Relaxed structures from a DFT study of interstitial H at the P core of the 90° Shockley partial in InP (F-43m)

They can include metastable forms and reference structures, such as a clean host or a free molecule. Learned potentials proposed many of the starting structures, and made any amorphous part.

The defect in the perfect supercell (HIn288P288, charge -1), relaxed in r2SCAN:
577
Lattice="21.7031 -20.4618 0 21.7031 20.4618 0 0 0 16.707" pbc="T T T"
P 21.702 -17.908 0
In 24.114 -17.056 0
P 16.88 -14.492 0.001
P 24.114 -14.498 0.001
In 19.293 -13.643 0.001
In 26.528 -13.646 0
P 12.056 -11.083 0
P 19.293 -11.086 0.001
P 26.527 -11.088 0.001
In 14.468 -10.233 0
In 21.706 -10.236 0
P 14.469 -7.676 0
P 21.707 -7.679 -0.001
P 28.935 -7.678 0.002
In 9.643 -6.823 0
In 16.881 -6.825 0
In 24.119 -6.826 -0.001
In 31.349 -6.831 -0.001
P 9.645 -4.266 0.001
P 16.881 -4.269 0
P 24.116 -4.268 -0.001
P 31.345 -4.266 0.007
In 4.823 -3.413 0.001
In 12.057 -3.414 0.001
In 19.294 -3.418 -0.001
In 33.739 -3.359 0.033
P 4.824 -0.856 0.001
P 12.058 -0.86 0.001
P 19.294 -0.863 -0.001
P 26.527 -0.856 -0.001
P 40.992 -0.857 -0.001
P 33.747 -0.809 0.018
In 7.235 -0.002 0
In 14.47 -0.006 0.001
In 21.703 -0.005 -0.001
In 28.939 -0.002 0
In 36.17 0.007 0.001
P 14.471 2.547 0
P 7.236 2.554 0
P 21.703 2.551 -0.001
P 28.936 2.557 0
P 36.17 2.566 0.002
In 16.886 3.394 0.008
In 24.112 3.407 -0.001
In 31.345 3.415 0
In 38.583 3.413 0.001
P 16.885 5.94 0.006
P 24.112 5.965 -0.001
P 31.346 5.973 0
In 19.285 6.809 0.005
In 26.522 6.819 -0.001
In 33.758 6.822 0
P 19.291 9.367 0
P 26.523 9.376 -0.001
In 21.695 10.223 0
In 28.932 10.232 -0.001
P 14.47 12.753 0.01
P 21.703 12.783 0.003
P 28.935 12.788 0
In 24.111 13.636 0.001
P 24.117 16.195 0.003
In 21.7 20.457 -0.001
In 20.495 -17.057 2.089
P 20.497 -14.498 2.089
P 27.734 -14.497 2.088
In 15.673 -13.642 2.089
In 22.909 -13.647 2.089
P 15.674 -11.084 2.089
P 22.91 -11.089 2.089
P 30.147 -11.088 2.088
In 10.85 -10.231 2.088
In 18.087 -10.235 2.089
In 25.323 -10.237 2.089
P 10.851 -7.674 2.088
P 18.087 -7.678 2.088
P 25.32 -7.679 2.089
P 32.555 -7.681 2.088
In 13.263 -6.823 2.089
In 20.5 -6.828 2.087
In 27.733 -6.826 2.09
In 34.969 -6.832 2.087
P 6.029 -4.265 2.09
P 13.264 -4.267 2.089
P 20.499 -4.272 2.087
P 27.727 -4.267 2.091
P 34.96 -4.267 2.09
In 8.44 -3.412 2.089
In 15.676 -3.416 2.089
In 22.91 -3.416 2.087
In 30.138 -3.415 2.09
In 37.373 -3.419 2.086
P 1.204 -0.857 2.088
P 8.441 -0.855 2.089
P 15.677 -0.861 2.089
P 22.91 -0.859 2.087
P 30.139 -0.853 2.091
P 37.373 -0.857 2.088
In 3.615 -0.004 2.088
In 10.854 -0.002 2.089
In 18.091 -0.014 2.092
In 25.32 -0.003 2.087
In 32.543 0.022 2.103
In 39.785 -0.007 2.087
P 18.093 2.538 2.094
P 3.617 2.554 2.089
P 10.854 2.554 2.088
P 25.32 2.554 2.087
P 32.547 2.576 2.095
P 39.787 2.554 2.088
In 6.03 3.407 2.088
In 13.268 3.407 2.087
In 20.498 3.403 2.09
In 27.729 3.409 2.087
In 34.963 3.414 2.09
P 13.266 5.962 2.087
P 20.501 5.959 2.09
P 27.73 5.967 2.087
P 34.964 5.972 2.09
In 8.446 6.816 2.086
In 15.683 6.809 2.086
In 22.907 6.816 2.089
In 30.138 6.826 2.086
P 15.672 9.366 2.089
P 22.908 9.374 2.088
P 30.14 9.383 2.087
In 10.863 10.22 2.078
In 18.081 10.219 2.084
In 25.317 10.227 2.089
P 18.078 12.781 2.081
P 25.319 12.785 2.09
In 20.488 13.633 2.087
In 27.729 13.64 2.089
P 20.493 16.193 2.087
In 22.904 17.046 2.088
P 21.702 -17.909 4.177
In 24.114 -17.056 4.177
P 16.879 -14.497 4.177
P 24.116 -14.498 4.177
In 19.291 -13.646 4.177
In 26.529 -13.645 4.177
P 12.056 -11.081 4.177
P 19.291 -11.088 4.177
P 26.529 -11.088 4.177
In 14.468 -10.232 4.177
In 21.704 -10.237 4.177
In 28.945 -10.237 4.177
P 14.469 -7.676 4.177
P 21.703 -7.68 4.177
P 28.939 -7.678 4.177
In 9.645 -6.821 4.177
In 16.882 -6.826 4.177
In 24.115 -6.826 4.177
In 31.353 -6.827 4.177
P 9.647 -4.265 4.177
P 16.882 -4.27 4.177
P 24.111 -4.269 4.177
P 31.347 -4.266 4.177
P 38.579 -4.269 4.177
In 4.82 -3.413 4.177
In 12.059 -3.412 4.177
In 19.296 -3.423 4.177
In 26.522 -3.414 4.177
In 33.761 -3.416 4.177
P 4.822 -0.855 4.177
P 12.059 -0.857 4.177
P 19.298 -0.87 4.177
P 26.522 -0.855 4.177
P 33.755 -0.852 4.177
P 40.992 -0.858 4.177
In 7.234 -0.002 4.177
In 14.472 -0.004 4.177
In 21.706 -0.008 4.177
In 28.932 -0.001 4.177
In 36.168 -0.004 4.177
P 21.707 2.549 4.177
P 7.236 2.555 4.177
P 14.472 2.551 4.177
P 28.933 2.559 4.177
P 36.169 2.556 4.177
In 9.65 3.409 4.177
In 16.885 3.401 4.177
In 24.115 3.406 4.177
In 31.338 3.429 4.177
In 38.581 3.406 4.177
P 9.649 5.965 4.177
P 16.883 5.955 4.177
P 24.117 5.963 4.177
P 31.343 5.983 4.177
In 12.065 6.816 4.177
In 19.291 6.814 4.177
In 26.525 6.818 4.177
In 33.758 6.824 4.177
P 12.057 9.373 4.177
P 19.289 9.373 4.177
P 26.526 9.376 4.177
In 14.472 10.219 4.177
In 21.698 10.224 4.177
In 28.935 10.232 4.177
P 14.469 12.781 4.177
P 21.697 12.784 4.177
P 28.937 12.789 4.177
In 16.88 13.631 4.177
In 24.108 13.636 4.177
P 24.112 16.195 4.177
In 19.286 17.044 4.177
In 21.7 20.456 4.177
In 20.495 -17.057 6.265
P 20.497 -14.498 6.265
P 27.734 -14.497 6.265
In 15.673 -13.642 6.264
In 22.909 -13.647 6.265
P 15.674 -11.084 6.265
P 22.91 -11.089 6.265
P 30.148 -11.088 6.266
In 10.849 -10.23 6.266
In 18.087 -10.235 6.265
In 25.323 -10.237 6.265
P 10.851 -7.674 6.266
P 18.087 -7.678 6.266
P 25.32 -7.678 6.265
P 32.555 -7.681 6.266
In 13.263 -6.823 6.265
In 20.5 -6.828 6.267
In 27.733 -6.826 6.264
In 34.969 -6.832 6.267
P 6.029 -4.265 6.264
P 13.264 -4.267 6.265
P 20.5 -4.272 6.267
P 27.727 -4.267 6.263
P 34.96 -4.267 6.264
In 8.44 -3.412 6.265
In 15.676 -3.416 6.265
In 22.91 -3.416 6.267
In 30.138 -3.415 6.263
In 37.373 -3.419 6.268
P 1.204 -0.857 6.265
P 8.441 -0.855 6.265
P 15.677 -0.861 6.265
P 22.91 -0.859 6.267
P 30.139 -0.853 6.263
P 37.373 -0.857 6.266
In 3.615 -0.004 6.265
In 10.854 -0.002 6.265
In 18.091 -0.014 6.262
In 25.32 -0.003 6.267
In 32.543 0.021 6.25
In 39.785 -0.007 6.266
P 18.093 2.538 6.26
P 3.618 2.554 6.265
P 10.854 2.554 6.266
P 25.32 2.554 6.267
P 32.547 2.576 6.259
P 39.787 2.554 6.265
In 6.03 3.407 6.266
In 13.268 3.407 6.267
In 20.498 3.403 6.263
In 27.73 3.409 6.267
In 34.963 3.414 6.263
P 13.266 5.962 6.267
P 20.5 5.959 6.263
P 27.73 5.967 6.267
P 34.964 5.972 6.264
In 8.446 6.816 6.268
In 15.683 6.809 6.268
In 22.907 6.816 6.264
In 30.138 6.826 6.268
P 15.672 9.366 6.265
P 22.908 9.374 6.265
P 30.14 9.383 6.267
In 10.863 10.22 6.276
In 18.081 10.219 6.269
In 25.317 10.227 6.264
P 18.078 12.781 6.272
P 25.319 12.785 6.263
In 20.488 13.633 6.266
In 27.729 13.64 6.264
P 20.493 16.193 6.266
In 22.904 17.046 6.265
P 31.345 -4.266 8.347
In 33.739 -3.359 8.321
P 33.747 -0.81 8.335
In 16.886 3.394 8.346
P 16.885 5.94 8.347
In 19.285 6.809 8.349
P 14.47 12.753 8.344
P 21.702 -17.908 8.353
In 24.114 -17.056 8.353
P 16.88 -14.492 8.353
P 24.114 -14.498 8.353
In 19.293 -13.643 8.353
In 26.528 -13.646 8.354
P 12.056 -11.083 8.354
P 19.293 -11.086 8.353
P 26.527 -11.088 8.352
In 14.468 -10.233 8.354
In 21.706 -10.236 8.354
In 28.944 -10.238 8.356
P 14.469 -7.676 8.354
P 21.707 -7.679 8.355
P 28.935 -7.678 8.352
In 9.643 -6.823 8.354
In 16.881 -6.825 8.354
In 24.119 -6.826 8.355
In 31.35 -6.831 8.355
P 9.645 -4.266 8.353
P 16.881 -4.269 8.354
P 24.117 -4.268 8.355
P 38.578 -4.266 8.359
In 4.823 -3.413 8.352
In 12.057 -3.414 8.353
In 19.294 -3.418 8.355
In 26.529 -3.415 8.355
P 4.824 -0.856 8.352
P 12.058 -0.86 8.353
P 19.294 -0.863 8.354
P 26.527 -0.856 8.355
P 40.992 -0.857 8.355
In 7.236 -0.002 8.354
In 14.47 -0.006 8.353
In 21.703 -0.005 8.354
In 28.939 -0.002 8.354
In 36.17 0.007 8.352
P 14.471 2.546 8.354
P 7.236 2.554 8.354
P 21.703 2.551 8.354
P 28.936 2.557 8.354
P 36.17 2.566 8.351
In 9.649 3.408 8.356
In 24.112 3.407 8.354
In 31.345 3.415 8.354
In 38.583 3.413 8.352
P 9.649 5.963 8.356
P 24.112 5.965 8.355
P 31.346 5.973 8.354
In 12.066 6.815 8.363
In 26.522 6.819 8.355
In 33.758 6.822 8.354
P 12.063 9.37 8.362
P 19.292 9.367 8.354
P 26.523 9.376 8.354
In 14.498 10.179 8.392
In 21.695 10.223 8.354
In 28.932 10.232 8.355
P 21.704 12.783 8.351
P 28.935 12.788 8.354
In 16.87 13.636 8.367
In 24.112 13.636 8.352
P 24.117 16.195 8.35
In 19.287 17.044 8.358
In 21.7 20.457 8.354
In 34.907 -6.764 10.339
In 20.499 -17.05 10.441
P 20.499 -14.493 10.441
P 27.73 -14.5 10.441
In 15.674 -13.641 10.442
In 22.912 -13.643 10.442
P 15.675 -11.084 10.442
P 22.912 -11.086 10.442
P 30.144 -11.094 10.44
In 10.849 -10.232 10.442
In 18.087 -10.234 10.442
In 25.326 -10.235 10.442
P 10.85 -7.675 10.442
P 18.088 -7.677 10.442
P 25.325 -7.677 10.443
P 32.545 -7.707 10.438
In 13.262 -6.824 10.442
In 20.501 -6.826 10.442
In 27.74 -6.827 10.446
P 6.027 -4.267 10.442
P 13.263 -4.268 10.442
P 20.5 -4.27 10.443
P 27.736 -4.267 10.443
P 34.934 -4.188 10.389
In 8.438 -3.415 10.442
In 15.675 -3.415 10.442
In 22.911 -3.415 10.443
In 30.15 -3.416 10.441
In 37.372 -3.404 10.449
P 1.208 -0.856 10.441
P 8.439 -0.859 10.442
P 15.675 -0.861 10.442
P 22.91 -0.858 10.443
P 30.145 -0.855 10.442
P 37.378 -0.84 10.44
In 3.618 -0.004 10.44
In 10.851 -0.005 10.441
In 18.087 -0.007 10.442
In 25.321 -0.003 10.443
In 32.553 0.009 10.442
In 39.789 0.006 10.441
P 10.851 2.547 10.443
P 18.086 2.545 10.442
P 3.617 2.554 10.441
P 25.32 2.554 10.443
P 32.552 2.567 10.442
P 39.79 2.565 10.44
In 6.029 3.405 10.442
In 13.264 3.409 10.442
In 20.493 3.406 10.442
In 27.73 3.408 10.443
In 34.965 3.414 10.441
P 13.266 5.955 10.447
P 20.493 5.961 10.442
P 27.73 5.967 10.442
P 34.965 5.972 10.442
In 8.442 6.811 10.449
In 15.679 6.829 10.434
In 22.9 6.816 10.442
In 30.139 6.823 10.442
P 22.904 9.374 10.444
P 30.14 9.38 10.442
In 18.037 10.18 10.436
In 25.312 10.226 10.443
P 18.093 12.754 10.434
P 25.317 12.785 10.442
In 20.493 13.63 10.439
In 27.726 13.638 10.442
P 20.503 16.194 10.442
In 22.91 17.046 10.438
P 15.642 9.356 10.497
In 10.873 10.181 10.485
P 21.712 -17.889 12.53
In 24.123 -17.046 12.53
P 16.881 -14.491 12.53
P 24.119 -14.49 12.53
In 19.293 -13.642 12.53
In 26.532 -13.642 12.53
P 12.056 -11.083 12.53
P 19.294 -11.085 12.53
P 26.531 -11.085 12.53
In 14.468 -10.232 12.53
In 21.707 -10.235 12.53
In 28.949 -10.239 12.53
P 14.469 -7.676 12.53
P 21.706 -7.678 12.53
P 28.951 -7.678 12.53
In 9.643 -6.823 12.53
In 16.881 -6.825 12.53
In 24.119 -6.826 12.53
In 31.37 -6.823 12.53
H 36.173 -5.384 12.532
P 9.645 -4.267 12.53
P 16.881 -4.269 12.53
P 24.118 -4.267 12.53
P 31.356 -4.264 12.53
P 38.644 -4.189 12.53
In 4.818 -3.417 12.53
In 12.057 -3.414 12.53
In 19.294 -3.417 12.53
In 26.531 -3.415 12.53
In 33.77 -3.402 12.53
P 4.818 -0.861 12.53
P 12.057 -0.859 12.53
P 19.294 -0.862 12.53
P 26.528 -0.856 12.53
P 33.758 -0.838 12.53
P 41.017 -0.812 12.53
In 0.019 0.019 12.53
In 7.229 -0.011 12.53
In 14.469 -0.004 12.53
In 21.703 -0.004 12.53
In 28.94 -0.003 12.53
In 36.171 0.006 12.53
P 7.225 2.542 12.53
P 14.469 2.548 12.53
P 21.702 2.552 12.53
P 28.937 2.556 12.53
P 36.171 2.565 12.53
In 9.637 3.395 12.53
In 16.88 3.407 12.53
In 24.111 3.407 12.53
In 31.346 3.416 12.53
In 38.584 3.412 12.53
P 9.637 5.942 12.53
P 16.873 5.954 12.53
P 24.111 5.965 12.53
P 31.346 5.973 12.53
In 12.05 6.83 12.53
In 19.277 6.814 12.53
In 26.521 6.818 12.53
In 33.759 6.822 12.53
P 12.12 9.357 12.53
P 19.279 9.369 12.53
P 26.523 9.376 12.53
In 21.683 10.22 12.53
In 28.932 10.23 12.53
In 14.468 10.641 12.53
P 21.699 12.78 12.53
P 28.935 12.787 12.53
P 14.468 13.61 12.531
In 24.106 13.635 12.53
In 16.999 13.697 12.53
P 24.112 16.193 12.53
In 19.33 17.101 12.53
In 20.499 -17.05 14.62
P 20.499 -14.493 14.62
P 27.73 -14.5 14.62
In 15.674 -13.641 14.619
In 22.912 -13.643 14.619
P 15.675 -11.084 14.619
P 22.912 -11.086 14.619
P 30.144 -11.094 14.621
In 10.849 -10.232 14.619
In 18.087 -10.234 14.619
In 25.326 -10.235 14.619
P 10.85 -7.675 14.619
P 18.088 -7.677 14.619
P 25.325 -7.677 14.618
P 32.544 -7.707 14.623
In 13.262 -6.824 14.619
In 20.501 -6.826 14.619
In 27.74 -6.827 14.615
P 6.027 -4.267 14.619
P 13.263 -4.268 14.619
P 20.5 -4.27 14.618
P 27.736 -4.267 14.618
In 8.438 -3.415 14.619
In 15.675 -3.415 14.619
In 22.911 -3.415 14.618
In 30.15 -3.416 14.62
In 37.372 -3.405 14.611
P 1.208 -0.856 14.62
P 8.439 -0.859 14.619
P 15.675 -0.861 14.619
P 22.91 -0.858 14.618
P 30.145 -0.855 14.619
P 37.378 -0.84 14.621
In 3.617 -0.004 14.62
In 10.851 -0.005 14.62
In 18.087 -0.007 14.618
In 25.321 -0.003 14.618
In 32.553 0.009 14.618
In 39.789 0.006 14.619
P 10.851 2.547 14.618
P 18.086 2.545 14.619
P 3.617 2.554 14.62
P 25.32 2.554 14.618
P 32.552 2.567 14.619
P 39.79 2.565 14.62
In 6.029 3.405 14.619
In 13.264 3.409 14.619
In 20.493 3.406 14.619
In 27.73 3.408 14.618
In 34.965 3.414 14.619
P 13.266 5.955 14.613
P 20.493 5.961 14.619
P 27.73 5.967 14.618
P 34.965 5.972 14.619
In 8.442 6.811 14.612
In 15.679 6.829 14.626
In 22.9 6.816 14.618
In 30.139 6.823 14.618
P 15.642 9.356 14.563
P 22.904 9.374 14.617
P 30.14 9.38 14.618
In 10.873 10.181 14.576
In 18.037 10.18 14.624
In 25.312 10.226 14.618
P 18.093 12.754 14.626
P 25.317 12.785 14.618
In 20.493 13.63 14.621
In 27.726 13.638 14.618
P 20.503 16.194 14.618
In 22.91 17.046 14.622
In 34.906 -6.764 14.723
P 34.934 -4.188 14.671
In 28.944 -10.239 16.705
P 38.578 -4.266 16.702
In 26.529 -3.415 16.705
In 9.649 3.408 16.705
P 9.648 5.963 16.705
In 12.066 6.815 16.698
P 12.063 9.37 16.7
In 14.498 10.179 16.669
In 16.87 13.636 16.694
In 19.287 17.044 16.702
